Relaxed structures from a DFT study of these cases:
- an O vacancy with added 2 H near the interface of amorphous SiO2 on amorphous InGaZnO4
- an O vacancy near the interface of amorphous SiO2 on amorphous InGaZnO4

They can include metastable forms and reference structures, such as a clean host or a free molecule. Learned potentials proposed many of the starting structures, and made any amorphous part.

A periodic cell (Ga20H2In20O149Si35Zn20, charge +2), relaxed in r2SCAN:
246
Lattice="11 0 0 0 11 0 0 0 26.3236" pbc="T T T"
Si 9.335 10.097 0.12
O 7.64 9.931 0.227
O 4.672 10.195 0.249
O 6.711 1.838 0.365
Zn 0.487 5.693 0.523
O 1.573 7.389 0.511
O 9.76 0.539 0.596
Zn 8.799 2.136 0.635
O 4.659 3.694 0.564
Ga 6.272 0.115 0.718
O 2.136 2.463 0.722
O 1.968 10.35 0.791
In 5.428 5.731 0.883
O 9.58 5.912 0.942
O 10.068 8.994 1.097
O 6.671 7.4 1.152
In 8.715 7.518 1.765
Ga 0.909 8.708 1.826
Zn 2.972 3.831 1.951
In 1.741 0.97 2.151
O 8.989 3.175 2.241
O 1.031 4.683 2.206
Zn 4.533 9.381 2.515
O 6.04 10.839 2.507
O 4.268 5.36 2.627
O 2.622 8.443 2.794
Ga 10.623 3.612 2.886
O 10.912 7.456 3.054
O 6.006 2.824 3.2
O 0.663 10.226 3.177
O 3.43 10.916 3.199
O 0.413 2.024 3.39
O 3.111 2.533 3.463
O 8.204 8.617 3.466
Zn 7.858 2.526 3.62
Zn 3.554 6.934 3.611
Ga 5.512 4.494 3.744
O 7.021 5.566 3.827
Zn 0.75 5.886 3.848
Zn 7.438 10.334 3.759
In 4.914 1.217 3.866
O 5.033 8.16 4.068
Ga 2.232 9.828 4.117
Zn 6.774 7.449 4.33
O 8.508 0.808 4.405
O 10.263 4.57 4.511
In 10.658 0.57 4.697
In 9.927 8.22 4.72
O 2.366 6.117 4.92
O 5.886 10.578 5.126
Ga 2.557 2.191 5.198
O 1.791 0.508 5.391
O 4.786 4.575 5.433
In 8.281 5.098 5.466
O 7.372 3.163 5.622
O 8.296 7.244 5.723
O 2.677 8.945 5.663
O 10.542 9.81 5.834
O 4.313 1.856 5.877
Zn 4.768 8.966 5.981
H 6.276 10.861 5.966
O 0.079 6.964 6.085
O 1.874 3.558 6.297
Zn 10.856 3.708 6.254
Ga 3.185 4.975 6.275
O 10.265 1.859 6.38
Ga 1.839 7.45 6.417
In 8.18 1.339 6.527
Ga 5.669 3.467 6.691
O 6.041 7.926 7.056
Ga 7.735 8.65 7.106
O 9.433 4.83 7.254
In 2.021 10.456 7.256
O 3.001 6.396 7.418
O 6.191 1.737 7.581
O 6.633 4.906 7.608
O 4.201 10.136 7.578
Ga 4.485 0.966 7.655
Ga 10.157 6.534 7.656
Zn 10.384 9.437 7.753
O 4.038 3.873 7.867
O 1.407 8.548 8.039
O 2.719 1.284 8.131
O 9.176 8.005 8.226
Zn 10.461 1.618 8.439
Ga 2.383 3.047 8.416
Zn 5.658 6.584 8.377
O 8.552 2.24 8.498
O 0.338 10.915 8.515
Ga 7.978 4.065 8.621
O 0.559 3.218 8.807
O 0.46 6.041 8.856
Ga 6.752 1.539 9.449
In 2.306 7.003 9.391
O 4.331 7.672 9.51
O 5.001 0.752 9.668
In 4.746 9.649 9.733
Zn 4.798 4.083 9.804
Ga 10.807 4.588 9.795
O 6.885 9.102 9.779
O 6.61 3.371 9.899
O 8.978 4.953 9.919
H 6.823 8.138 9.97
O 3.108 3.053 10.217
Zn 0.959 9.776 10.16
O 6.408 6.401 10.419
O 3.574 5.556 10.557
O 7.66 0.755 10.822
O 2.856 10.177 10.756
O 10.336 10.486 10.922
In 3.152 1.181 11.033
O 1.403 8.046 11.066
In 8.416 9.766 11.065
Ga 7.992 5.899 11.246
Ga 4.809 6.767 11.348
O 0.585 5.005 11.402
O 9.79 2.614 11.455
Zn 2.421 4.303 11.545
O 9.021 7.36 11.69
In 7.759 2.656 11.886
Ga 10.607 1.015 11.958
O 1.306 1.707 12.018
O 4.784 8.551 12.051
O 5.715 2.5 12.319
In 0.177 6.963 12.383
O 7.584 4.673 12.551
Zn 10.602 3.909 12.704
In 2.745 8.974 12.787
O 7.64 9.538 12.965
O 3.62 1.119 13.087
O 4.6 5.765 13.072
O 2.222 6.907 13.385
O 9.928 0.114 13.477
Si 5.13 1.556 13.54
O 2.498 4.212 13.472
Zn 8.554 7.91 13.609
Ga 5.786 9.218 13.562
O 5.949 0.16 13.695
O 10.221 5.573 13.671
O 10.448 8.447 13.715
O 1.388 10.228 13.732
In 5.973 4.263 13.917
Si 3.152 5.668 13.912
Zn 7.908 0.218 14.028
In 1.953 2.102 14.047
O 8.232 2.149 14.053
O 10.874 2.712 14.177
Si 10.867 9.942 14.173
O 6.636 7.717 14.359
O 4.103 9.22 14.534
O 5.116 2.576 14.765
Si 9.484 2.6 15.024
Si 9.773 5.518 15.23
O 8.664 6.711 15.441
O 3.469 5.68 15.491
O 9.114 4.083 15.565
O 6.405 5.3 15.566
Si 7.001 6.755 15.631
O 10.426 10.073 15.742
O 2.124 2.085 16.017
O 0.067 5.747 16.143
Si 4.061 9.704 16.107
O 9.737 1.59 16.253
O 5.418 10.562 16.294
O 7.924 10.803 16.411
O 2.764 10.572 16.477
Si 9.538 0.042 16.68
O 4.417 3.743 17.05
Si 3.616 5.123 17.021
O 6.621 7.472 17.018
O 4.176 8.474 17.133
Si 2.485 1.036 17.161
Si 6.538 0.182 17.256
O 6.328 1.779 17.387
O 2.113 4.958 17.615
Si 0.606 5.539 17.646
Si 4.988 2.539 17.939
Si 5.247 7.52 17.885
O 3.808 1.431 18.028
O 4.479 6.112 17.974
O 1.265 0.933 18.213
O 9.91 10.782 18.214
O 0.605 7.016 18.308
O 10.608 4.566 18.479
O 6.524 10.522 18.735
Si 10.928 0.731 19.068
O 10.078 2.09 19.286
O 5.748 8.075 19.328
O 5.4 3.124 19.398
O 2.642 8.086 19.648
Si 10.362 3.599 19.753
Si 1.179 7.393 19.756
Si 5.893 9.597 19.906
O 4.369 9.97 20.329
O 3.153 4.069 20.368
O 0.306 0.066 20.479
O 0.196 8.431 20.509
Si 4.727 3.882 20.64
O 1.329 6.041 20.621
O 0.688 3.514 20.662
O 9.144 4.145 20.7
O 5.308 5.382 20.88
Si 3.368 8.834 20.895
Si 1.804 4.575 21.073
O 6.733 9.715 21.274
Si 0.645 9.754 21.342
O 2.215 9.603 21.729
O 4.097 7.679 21.796
O 4.942 3.018 21.992
Si 5.049 6.407 22.101
Si 8.839 3.95 22.273
O 7.523 3.06 22.517
O 6.513 6.954 22.488
O 1.979 4.638 22.673
O 10.854 9.849 22.727
O 6.069 0.827 22.794
Si 6.755 10.363 22.776
Si 6.093 2.422 22.945
O 8.938 8.05 22.877
O 10.152 3.343 22.995
O 8.595 5.391 23.068
O 8.335 10.62 23.071
Si 7.909 6.877 23.247
O 4.411 5.535 23.348
Si 9.453 9.512 23.399
Si 2.963 4.987 23.883
O 6.092 9.431 23.911
O 5.747 2.831 24.482
Si 10.591 3.326 24.557
O 2.382 6.258 24.726
O 0.765 2.239 24.791
O 2.992 3.621 24.786
O 7.649 6.914 24.864
O 9.706 9.524 24.986
O 10.944 4.816 25.145
O 2.84 9.013 25.094
O 3.022 0.845 25.187
O 9.165 3.064 25.331
Si 2.263 2.3 25.42
In 8.734 5.172 25.562
In 6.225 8.385 25.63
Si 2.77 7.489 25.699
Si 3.105 10.389 25.94
Si 5.942 3.157 26.045
O 4.332 7.224 26.181
O 6.89 4.488 26.253

A periodic cell (Ga20H2In20O149Si35Zn20, charge +1, net moment 1 μB), relaxed in r2SCAN:
246
Lattice="11 0 0 0 11 0 0 0 26.3236" pbc="T T T"
Si 9.324 10.061 0.113
O 4.735 10.276 0.092
O 7.63 9.962 0.187
O 6.739 1.88 0.406
O 9.799 0.522 0.468
Zn 8.873 2.12 0.507
O 1.539 7.454 0.501
O 4.648 3.719 0.569
Zn 0.442 5.761 0.567
Ga 6.28 0.144 0.729
O 2.13 2.491 0.713
O 2.079 10.404 0.812
In 5.39 5.786 0.91
O 9.537 6.01 0.967
O 6.6 7.481 1.147
O 9.994 9.009 1.182
Zn 3.004 3.854 1.943
In 8.593 7.546 1.861
Ga 0.9 8.689 1.881
O 9.107 3.218 2.088
In 1.878 0.982 2.179
O 1.073 4.708 2.182
O 6.053 10.797 2.505
Zn 4.612 9.364 2.643
O 4.282 5.392 2.667
Ga 10.722 3.566 2.844
O 2.706 8.43 2.811
O 10.967 7.439 3.073
O 6.017 2.833 3.169
O 0.702 10.197 3.166
Zn 7.863 2.428 3.259
O 3.502 10.911 3.324
O 0.482 1.989 3.39
O 3.147 2.515 3.42
O 8.134 8.529 3.646
Zn 3.671 6.98 3.724
Ga 5.54 4.499 3.765
O 6.994 5.631 3.849
Zn 7.436 10.294 3.829
Zn 0.806 5.871 3.863
In 5.023 1.203 3.996
Ga 2.252 9.802 4.123
O 8.549 0.868 4.175
O 5.125 8.246 4.248
O 10.376 4.472 4.492
In 10.608 0.543 4.666
In 9.938 8.147 4.739
Zn 6.829 7.398 4.817
O 2.407 6.123 4.947
Ga 2.481 2.157 5.116
In 8.412 4.901 5.25
O 6.258 10.941 5.316
O 1.683 0.503 5.416
O 4.742 4.569 5.432
O 7.227 3.211 5.645
O 2.645 8.997 5.696
O 8.599 6.893 5.825
O 10.227 9.835 5.826
O 4.178 1.811 5.884
Zn 5.083 9.361 5.932
O 0.188 7.01 6.083
O 1.801 3.509 6.25
In 7.871 1.289 6.295
O 10.025 1.776 6.335
Zn 10.801 3.569 6.339
Ga 3.116 4.906 6.261
Ga 1.934 7.463 6.431
Ga 5.633 3.549 6.739
O 6.233 7.971 6.884
O 9.355 4.702 7.268
In 2.055 10.464 7.26
O 3.182 6.409 7.402
Ga 9.969 6.508 7.424
H 7.885 10.315 7.41
Ga 4.473 0.972 7.624
O 6.085 1.844 7.617
O 4.274 10.13 7.571
Zn 10.482 9.353 7.689
O 3.907 3.855 7.843
O 6.423 4.954 7.783
Zn 5.22 6.643 7.942
Ga 7.554 8.781 7.887
O 1.482 8.552 8.076
O 2.729 1.22 8.239
O 9.217 8.024 8.269
Zn 10.289 1.536 8.357
O 8.414 2.179 8.447
Ga 2.303 2.983 8.417
O 0.311 10.9 8.473
Ga 7.913 4.062 8.592
O 0.468 3.161 8.729
O 0.405 6.045 8.673
Ga 6.754 1.541 9.437
In 2.259 6.959 9.385
O 4.359 7.633 9.489
O 6.908 8.986 9.649
O 5.021 0.712 9.709
Zn 4.774 4.073 9.717
Ga 10.777 4.628 9.654
In 4.771 9.618 9.762
O 8.942 4.918 9.922
O 6.588 3.368 9.955
Zn 0.955 9.745 10.107
O 3.075 3.045 10.204
H 6.678 7.427 10.277
O 3.571 5.541 10.555
O 6.495 6.544 10.713
O 7.639 0.714 10.826
O 2.843 10.142 10.755
O 10.32 10.408 10.905
In 3.154 1.155 10.98
In 8.378 9.716 10.98
O 1.404 8.018 11.061
O 0.563 4.988 11.297
O 9.768 2.546 11.45
Ga 8.116 5.824 11.351
Ga 4.732 6.751 11.398
Zn 2.392 4.277 11.525
O 9.095 7.316 11.721
Ga 10.591 0.95 11.911
In 7.745 2.622 11.87
O 1.29 1.651 11.993
O 4.758 8.546 12.043
O 5.715 2.491 12.372
In 0.196 6.929 12.379
Zn 10.645 3.844 12.627
O 7.595 4.617 12.6
In 2.716 8.994 12.767
O 7.614 9.489 12.89
O 3.614 1.072 13.057
O 4.583 5.729 13.088
O 2.224 6.89 13.379
O 9.92 0.07 13.463
O 2.461 4.187 13.457
Si 5.109 1.513 13.552
O 10.261 5.503 13.641
Zn 8.571 7.923 13.602
Ga 5.772 9.194 13.552
O 5.949 0.125 13.688
O 10.476 8.414 13.746
O 1.385 10.239 13.772
Zn 7.915 0.187 13.924
In 5.949 4.197 13.931
Si 3.126 5.634 13.911
In 1.929 2.021 14.021
O 8.218 2.111 14.051
O 10.869 2.68 14.151
Si 10.862 9.92 14.188
O 6.641 7.732 14.384
O 4.086 9.21 14.527
O 5.063 2.517 14.793
Si 9.482 2.568 14.998
Si 9.785 5.473 15.19
O 8.667 6.664 15.387
O 9.114 4.051 15.546
O 6.384 5.284 15.548
O 3.441 5.649 15.492
Si 7.008 6.727 15.618
O 10.406 10.055 15.751
O 2.102 2.027 15.998
O 0.064 5.726 16.122
Si 4.061 9.688 16.099
O 9.738 1.575 16.243
O 5.395 10.581 16.279
O 7.909 10.794 16.418
O 2.751 10.524 16.506
Si 9.517 0.034 16.678
Si 3.604 5.117 17.027
O 6.661 7.413 17.033
O 4.397 3.734 17.067
O 4.224 8.454 17.111
Si 6.523 0.185 17.241
Si 2.468 1.002 17.16
O 6.314 1.781 17.39
O 2.101 4.964 17.63
Si 0.59 5.538 17.631
Si 4.967 2.524 17.947
Si 5.276 7.499 17.882
O 3.79 1.413 18.023
O 4.478 6.105 17.973
O 1.256 0.91 18.225
O 9.89 10.78 18.215
O 0.579 7.022 18.283
O 10.587 4.571 18.462
O 6.507 10.52 18.715
Si 10.908 0.725 19.07
O 10.071 2.094 19.275
O 5.762 8.073 19.325
O 5.373 3.092 19.415
O 2.619 8.123 19.602
Si 10.341 3.607 19.739
Si 1.17 7.403 19.725
Si 5.897 9.6 19.898
O 4.372 9.97 20.32
O 3.134 4.02 20.402
O 0.26 0.062 20.489
O 0.183 8.423 20.498
O 1.359 6.048 20.575
O 0.664 3.536 20.651
Si 4.712 3.857 20.66
O 9.115 4.152 20.673
O 5.273 5.369 20.864
Si 3.349 8.845 20.864
Si 1.79 4.582 21.072
O 6.755 9.764 21.248
Si 0.621 9.746 21.34
O 2.199 9.616 21.701
O 4.058 7.672 21.751
O 4.956 3.017 22.021
Si 5.019 6.411 22.073
Si 8.826 3.977 22.256
O 6.483 6.967 22.43
O 7.54 3.045 22.506
O 1.941 4.684 22.672
O 10.846 9.813 22.736
O 6.088 0.834 22.837
Si 6.766 10.366 22.773
O 8.908 8.038 22.852
Si 6.114 2.43 22.976
O 10.172 3.426 22.96
O 8.544 5.408 23.032
O 8.344 10.604 23.111
Si 7.858 6.884 23.229
O 4.38 5.562 23.331
Si 9.447 9.472 23.418
O 6.081 9.385 23.84
Si 2.929 5.041 23.882
O 5.79 2.866 24.51
Si 10.576 3.42 24.532
O 2.347 6.326 24.701
O 0.74 2.327 24.785
O 2.973 3.681 24.786
O 7.577 6.922 24.838
O 9.705 9.411 25.005
O 2.989 0.901 25.135
O 2.824 9.068 25.073
O 10.904 4.898 25.159
O 9.126 3.14 25.255
Si 2.241 2.352 25.415
In 8.704 5.239 25.602
In 6.168 8.442 25.621
Si 2.738 7.549 25.689
Si 3.138 10.452 25.9
Si 5.954 3.194 26.082
O 4.293 7.255 26.165
O 6.88 4.535 26.313

A periodic cell (Ga20H2In20O149Si35Zn20, charge +4), relaxed in r2SCAN:
246
Lattice="11 0 0 0 11 0 0 0 26.3236" pbc="T T T"
Si 9.444 10.012 0.088
O 7.78 9.949 0.252
O 6.814 1.767 0.366
Zn 8.842 1.997 0.368
Zn 0.595 5.603 0.446
O 4.686 10.139 0.393
O 10.001 0.468 0.577
O 1.692 7.271 0.558
Ga 6.332 0.04 0.737
O 2.041 2.337 0.723
O 4.749 3.531 0.714
O 1.922 10.201 0.754
O 9.682 5.823 0.922
In 5.555 5.637 1.069
O 10.187 8.941 1.069
O 6.787 7.353 1.187
In 0.893 0.774 1.629
In 8.848 7.459 1.727
Ga 0.989 8.566 1.823
O 9.135 3.077 1.949
Zn 2.965 3.615 1.987
O 1.119 4.643 2.187
Zn 4.534 9.473 2.489
O 6.176 10.905 2.542
O 4.202 5.331 2.647
Ga 10.688 3.588 2.752
O 2.615 8.509 2.815
O 10.895 7.408 3.034
Zn 7.937 2.329 3.128
O 3.523 0.012 3.22
O 0.576 10.222 3.211
O 0.432 1.978 3.262
O 8.228 8.623 3.39
O 6.221 2.777 3.634
O 6.845 5.417 3.607
Zn 3.567 6.972 3.553
O 3.537 2.88 3.788
Zn 0.786 5.862 3.813
Zn 7.497 10.32 3.845
Ga 5.246 4.333 3.863
In 5.012 1.175 3.958
Zn 6.736 7.352 3.967
O 5.049 8.211 3.993
Ga 2.249 10.011 4.035
O 8.501 0.933 4.393
O 10.239 4.478 4.365
In 10.696 0.622 4.73
In 9.887 8.234 4.684
O 2.372 6.199 4.903
In 8.272 4.926 5.093
O 5.978 10.613 5.195
Ga 2.709 2.265 5.336
O 1.828 0.633 5.424
O 8.223 6.998 5.429
O 4.819 4.767 5.612
O 2.645 9.1 5.594
O 10.096 9.911 5.829
Zn 4.781 9.072 5.896
O 0.115 7 5.955
H 6.259 10.911 6.093
O 4.505 1.968 6.188
O 1.847 3.65 6.234
Zn 10.886 3.716 6.207
O 7.241 3.48 6.285
Ga 3.115 5.094 6.306
Ga 1.874 7.58 6.312
In 8.157 1.585 6.44
O 10.245 1.897 6.36
Ga 5.421 3.565 6.951
O 9.439 4.848 7.043
O 6.039 8.233 7.103
Ga 7.569 7.299 7.151
In 2.031 10.522 7.312
O 3.122 6.635 7.366
O 6.603 0.679 7.544
Ga 10.299 6.448 7.535
O 4.094 10.079 7.632
Zn 10.357 9.356 7.694
Ga 4.602 0.845 7.779
O 6.806 5.724 7.783
O 3.82 4.154 7.922
O 1.284 8.533 7.924
O 9.148 7.845 7.982
Zn 5.097 6.839 8.142
O 2.77 1.353 8.172
Ga 7.918 4.192 8.254
Zn 10.428 1.605 8.482
O 8.575 2.303 8.482
O 0.274 10.883 8.456
Ga 2.38 3.091 8.564
O 6.187 3.266 8.79
O 0.473 5.907 8.793
H 7.045 9.276 8.829
O 0.539 3.175 8.876
Ga 6.893 1.473 9.275
In 2.164 7.08 9.401
O 4.224 7.741 9.602
O 5.035 0.796 9.661
Ga 10.653 4.519 9.813
O 8.812 4.881 9.786
O 6.86 9.22 9.778
Zn 4.823 4.312 9.928
In 4.735 9.682 9.89
Zn 0.908 9.897 10.232
O 3.19 3.159 10.293
O 3.264 5.715 10.63
O 6.036 5.825 10.605
O 7.66 0.837 10.792
O 2.816 10.25 10.793
O 10.263 10.621 10.865
In 3.187 1.259 11.043
O 1.262 8.132 11.034
In 8.376 9.823 11.12
Ga 7.824 5.809 11.155
O 0.415 5.048 11.392
Ga 4.641 6.781 11.389
O 9.768 2.68 11.464
Zn 2.259 4.343 11.561
O 8.826 7.292 11.63
Ga 10.608 1.096 11.98
O 1.307 1.781 11.991
O 4.757 8.604 12.05
O 5.689 2.482 12.129
In 7.785 2.532 12.062
In 0.102 6.991 12.364
O 7.634 4.592 12.553
Zn 10.471 3.995 12.767
In 2.703 9.021 12.836
O 7.594 9.567 12.989
O 3.602 1.184 13.091
O 4.499 5.818 13.107
O 9.858 0.154 13.436
Si 5.132 1.633 13.449
O 2.144 6.973 13.395
O 2.37 4.284 13.487
Zn 8.461 7.855 13.551
O 10.33 8.502 13.605
Ga 5.754 9.26 13.586
O 5.93 0.23 13.675
O 10.174 5.655 13.721
O 1.308 10.262 13.693
In 5.972 4.42 13.892
Si 3.055 5.718 13.944
In 1.927 2.179 14.042
Si 10.784 9.97 14.123
Zn 7.855 0.19 14.195
O 8.202 2.13 14.152
O 10.827 2.72 14.165
O 6.602 7.741 14.373
O 4.082 9.251 14.546
O 5.164 2.701 14.63
Si 9.477 2.621 15.08
Si 9.754 5.571 15.29
O 3.406 5.712 15.512
O 8.643 6.761 15.501
O 9.117 4.115 15.595
O 6.389 5.359 15.596
Si 6.983 6.814 15.677
O 10.366 10.072 15.696
O 2.165 2.157 15.998
Si 4.046 9.733 16.128
O 0.066 5.787 16.178
O 9.758 1.598 16.289
O 5.431 10.552 16.305
O 2.76 10.631 16.45
O 7.92 10.823 16.426
Si 9.545 0.043 16.693
O 4.446 3.768 17.03
Si 3.607 5.13 17.03
O 6.578 7.547 17.041
Si 2.49 1.095 17.141
O 4.126 8.511 17.166
Si 6.527 0.186 17.291
O 6.323 1.784 17.385
O 2.114 4.919 17.636
Si 0.615 5.519 17.671
Si 4.995 2.567 17.94
Si 5.203 7.553 17.912
O 3.807 1.467 18.026
O 4.457 6.134 17.98
O 1.252 0.996 18.162
O 9.944 10.754 18.211
O 0.633 6.968 18.383
O 10.603 4.526 18.457
O 6.513 10.536 18.776
Si 10.957 0.723 19.056
O 10.076 2.054 19.317
O 5.415 3.142 19.4
O 5.718 8.088 19.359
Si 10.376 3.572 19.74
O 2.669 8.047 19.715
Si 1.203 7.359 19.826
Si 5.884 9.602 19.949
O 0.412 0.049 20.436
O 3.195 4.099 20.42
O 4.365 9.973 20.392
O 0.214 8.416 20.544
O 0.719 3.506 20.629
Si 4.769 3.889 20.659
O 9.148 4.13 20.675
O 1.345 6.036 20.743
O 5.381 5.378 20.909
Si 3.39 8.81 20.954
Si 1.823 4.548 21.115
O 6.717 9.685 21.335
Si 0.684 9.751 21.337
O 2.23 9.563 21.797
O 4.143 7.666 21.857
O 4.994 3.008 22.006
Si 5.087 6.385 22.135
Si 8.871 3.91 22.242
O 7.573 3.008 22.543
O 6.537 6.935 22.591
O 1.999 4.518 22.729
O 10.841 9.913 22.688
Si 6.74 10.331 22.837
O 6.069 0.799 22.852
O 10.23 3.316 22.9
O 8.984 8.018 22.869
Si 6.128 2.397 22.964
O 8.64 5.341 23.073
O 8.319 10.577 23.149
Si 7.977 6.832 23.257
O 4.439 5.476 23.355
Si 9.478 9.492 23.37
Si 3.016 4.898 23.903
O 6.083 9.438 24.024
Si 10.671 3.274 24.448
O 5.79 2.804 24.517
O 0.821 2.162 24.732
O 3.065 3.545 24.848
O 2.448 6.156 24.781
O 7.774 6.872 24.892
O 9.809 9.489 24.957
O 0 4.733 25.111
O 3.06 0.754 25.24
O 9.212 2.993 25.172
O 2.979 8.902 25.152
Si 2.301 2.221 25.418
In 8.791 5.085 25.549
In 6.277 8.241 25.627
Si 2.894 7.373 25.744
Si 3.15 10.298 25.984
Si 5.987 3.095 26.08
O 4.451 7.084 26.232
O 6.938 4.426 26.299

A periodic cell (Ga20H2In20O149Si35Zn20, charge +3, net moment 1 μB), relaxed in r2SCAN:
246
Lattice="11 0 0 0 11 0 0 0 26.3236" pbc="T T T"
Si 9.421 10.03 0.087
O 7.757 9.985 0.235
O 6.802 1.798 0.359
Zn 8.829 2.021 0.381
Zn 0.583 5.628 0.446
O 4.668 10.175 0.373
O 1.673 7.303 0.543
O 9.989 0.488 0.554
Ga 6.313 0.074 0.733
O 2.031 2.358 0.714
O 4.729 3.554 0.71
O 1.902 10.23 0.733
O 9.678 5.855 0.924
In 5.555 5.673 1.103
O 10.156 8.961 1.07
O 6.796 7.377 1.162
In 0.879 0.801 1.629
In 8.835 7.471 1.774
Ga 0.958 8.593 1.822
O 9.132 3.117 1.942
Zn 2.951 3.652 1.98
O 1.115 4.674 2.17
Zn 4.508 9.508 2.471
O 6.149 10.935 2.533
O 4.168 5.355 2.646
Ga 10.686 3.62 2.753
O 2.58 8.539 2.806
O 10.87 7.441 3.041
O 3.492 0.042 3.21
Zn 7.936 2.4 3.154
O 0.551 10.254 3.194
O 0.432 2.012 3.264
O 8.201 8.652 3.414
Zn 3.539 7.003 3.542
O 6.203 2.819 3.642
O 6.809 5.474 3.603
O 3.517 2.912 3.779
Zn 0.769 5.894 3.811
Zn 7.48 10.361 3.835
In 4.991 1.21 3.941
Ga 5.226 4.376 3.872
O 5.017 8.248 3.948
Ga 2.22 10.038 4.028
Zn 6.708 7.401 4.052
O 8.492 0.965 4.381
O 10.253 4.525 4.363
In 10.674 0.652 4.729
In 9.864 8.265 4.708
O 2.351 6.234 4.903
In 8.261 4.96 5.087
O 5.949 10.647 5.18
Ga 2.679 2.288 5.313
O 1.807 0.655 5.425
O 8.214 7.028 5.47
O 4.794 4.797 5.626
O 2.61 9.126 5.593
Zn 4.726 9.121 5.838
O 10.117 9.941 5.846
O 0.094 7.033 5.981
H 6.237 10.943 6.075
O 4.466 1.992 6.184
O 1.831 3.662 6.242
Zn 10.867 3.753 6.194
O 7.213 3.537 6.324
Ga 3.076 5.107 6.29
Ga 1.841 7.614 6.329
In 8.138 1.633 6.425
O 10.235 1.933 6.364
O 5.93 8.135 6.94
Ga 5.39 3.567 6.954
O 9.433 4.871 7.072
Ga 7.535 7.379 7.19
In 2.004 10.555 7.312
O 3.058 6.629 7.377
O 6.568 0.73 7.52
Ga 10.265 6.485 7.551
O 4.079 10.094 7.621
Zn 10.316 9.407 7.721
Ga 4.597 0.86 7.768
O 3.808 4.181 7.936
O 6.82 5.791 7.871
Zn 5.024 6.803 8.036
O 9.128 7.886 8.018
O 1.285 8.573 7.968
O 2.773 1.357 8.214
Ga 7.898 4.225 8.263
Zn 10.414 1.644 8.464
O 8.555 2.319 8.487
O 0.259 10.921 8.482
Ga 2.382 3.102 8.576
O 6.171 3.284 8.817
O 0.446 5.965 8.823
O 0.547 3.198 8.884
Ga 6.897 1.481 9.254
In 2.177 7.086 9.414
O 4.265 7.702 9.585
O 5.05 0.768 9.66
Ga 10.662 4.551 9.794
O 8.816 4.842 9.825
In 4.751 9.66 9.796
Zn 4.821 4.338 9.916
H 6.85 8.107 9.947
O 6.867 9.072 9.863
Zn 0.926 9.861 10.193
O 3.203 3.146 10.31
O 3.274 5.704 10.647
O 6.073 5.838 10.675
O 7.643 0.775 10.762
O 2.834 10.21 10.759
O 10.284 10.528 10.91
In 3.193 1.221 11.008
O 1.284 8.111 11.077
In 8.376 9.799 11.139
Ga 7.854 5.727 11.22
O 0.42 5.007 11.4
Ga 4.644 6.753 11.425
O 9.762 2.587 11.493
Zn 2.268 4.318 11.57
O 8.839 7.228 11.668
Ga 10.625 1.018 11.991
O 1.315 1.724 11.991
In 7.789 2.448 12.072
O 4.735 8.55 12.078
O 5.704 2.443 12.174
In 0.108 6.946 12.378
O 7.651 4.504 12.597
Zn 10.476 3.927 12.751
In 2.695 8.985 12.813
O 7.603 9.521 13.024
O 3.602 1.122 13.07
O 4.496 5.754 13.13
O 2.144 6.925 13.412
O 9.869 0.101 13.467
Si 5.121 1.571 13.464
O 2.367 4.235 13.502
Zn 8.468 7.814 13.571
O 10.345 8.443 13.647
Ga 5.747 9.207 13.588
O 5.929 0.175 13.686
O 10.183 5.587 13.722
O 1.318 10.216 13.726
In 5.957 4.335 13.892
In 1.936 2.122 14.032
Si 3.049 5.67 13.959
Zn 7.857 0.133 14.215
O 8.202 2.069 14.178
O 10.835 2.672 14.175
Si 10.794 9.916 14.151
O 6.591 7.685 14.381
O 4.077 9.215 14.557
O 5.122 2.63 14.656
Si 9.486 2.567 15.087
Si 9.755 5.512 15.284
O 3.392 5.678 15.531
O 8.635 6.696 15.492
O 9.125 4.058 15.611
O 6.379 5.291 15.591
Si 6.975 6.745 15.67
O 10.372 10.02 15.726
O 2.162 2.101 15.993
Si 4.048 9.693 16.131
O 0.063 5.751 16.175
O 9.773 1.553 16.304
O 5.427 10.527 16.313
O 7.921 10.79 16.439
O 2.758 10.579 16.477
Si 9.549 0.001 16.708
O 4.427 3.736 17.045
Si 3.596 5.102 17.046
O 6.588 7.473 17.046
Si 2.488 1.05 17.145
O 4.145 8.472 17.169
Si 6.525 0.163 17.291
O 6.319 1.76 17.39
O 2.104 4.903 17.659
Si 0.604 5.501 17.671
Si 4.985 2.534 17.946
Si 5.215 7.511 17.916
O 3.803 1.43 18.033
O 4.454 6.099 17.998
O 1.25 0.962 18.17
O 9.938 10.724 18.233
O 0.611 6.959 18.37
O 10.591 4.512 18.462
O 6.517 10.513 18.775
Si 10.952 0.702 19.064
O 10.076 2.038 19.315
O 5.402 3.11 19.407
O 5.732 8.063 19.358
Si 10.368 3.556 19.742
O 2.652 8.039 19.694
Si 1.187 7.351 19.811
Si 5.882 9.581 19.944
O 3.183 4.084 20.416
O 4.358 9.951 20.367
O 0.402 0.042 20.452
O 0.204 8.409 20.535
O 0.709 3.496 20.635
Si 4.756 3.869 20.66
O 9.133 4.109 20.665
O 1.332 6.026 20.721
O 5.373 5.356 20.899
Si 3.38 8.793 20.934
Si 1.813 4.543 21.111
Si 0.677 9.736 21.341
O 6.708 9.688 21.328
O 4.129 7.645 21.83
O 2.228 9.547 21.783
O 4.974 2.994 22.01
Si 5.083 6.373 22.119
Si 8.855 3.913 22.237
O 7.555 3.013 22.537
O 6.531 6.936 22.553
O 1.992 4.54 22.722
O 10.847 9.889 22.699
Si 6.742 10.334 22.83
O 6.067 0.802 22.86
O 10.213 3.323 22.899
O 8.97 8.024 22.854
Si 6.116 2.4 22.973
O 8.63 5.352 23.037
O 8.325 10.586 23.119
Si 7.964 6.835 23.238
O 4.437 5.475 23.345
Si 9.469 9.49 23.369
Si 3.007 4.919 23.901
O 6.094 9.425 24.002
O 5.776 2.823 24.517
Si 10.651 3.301 24.451
O 0.804 2.191 24.726
O 3.051 3.565 24.84
O 2.448 6.186 24.765
O 7.753 6.871 24.867
O 9.779 9.489 24.956
O 10.984 4.763 25.099
O 2.969 8.926 25.137
O 3.04 0.777 25.216
O 9.194 3.021 25.176
Si 2.284 2.243 25.413
In 8.775 5.111 25.573
In 6.277 8.259 25.632
Si 2.886 7.4 25.742
Si 3.131 10.325 25.971
Si 5.969 3.125 26.084
O 4.438 7.109 26.236
O 6.917 4.456 26.299
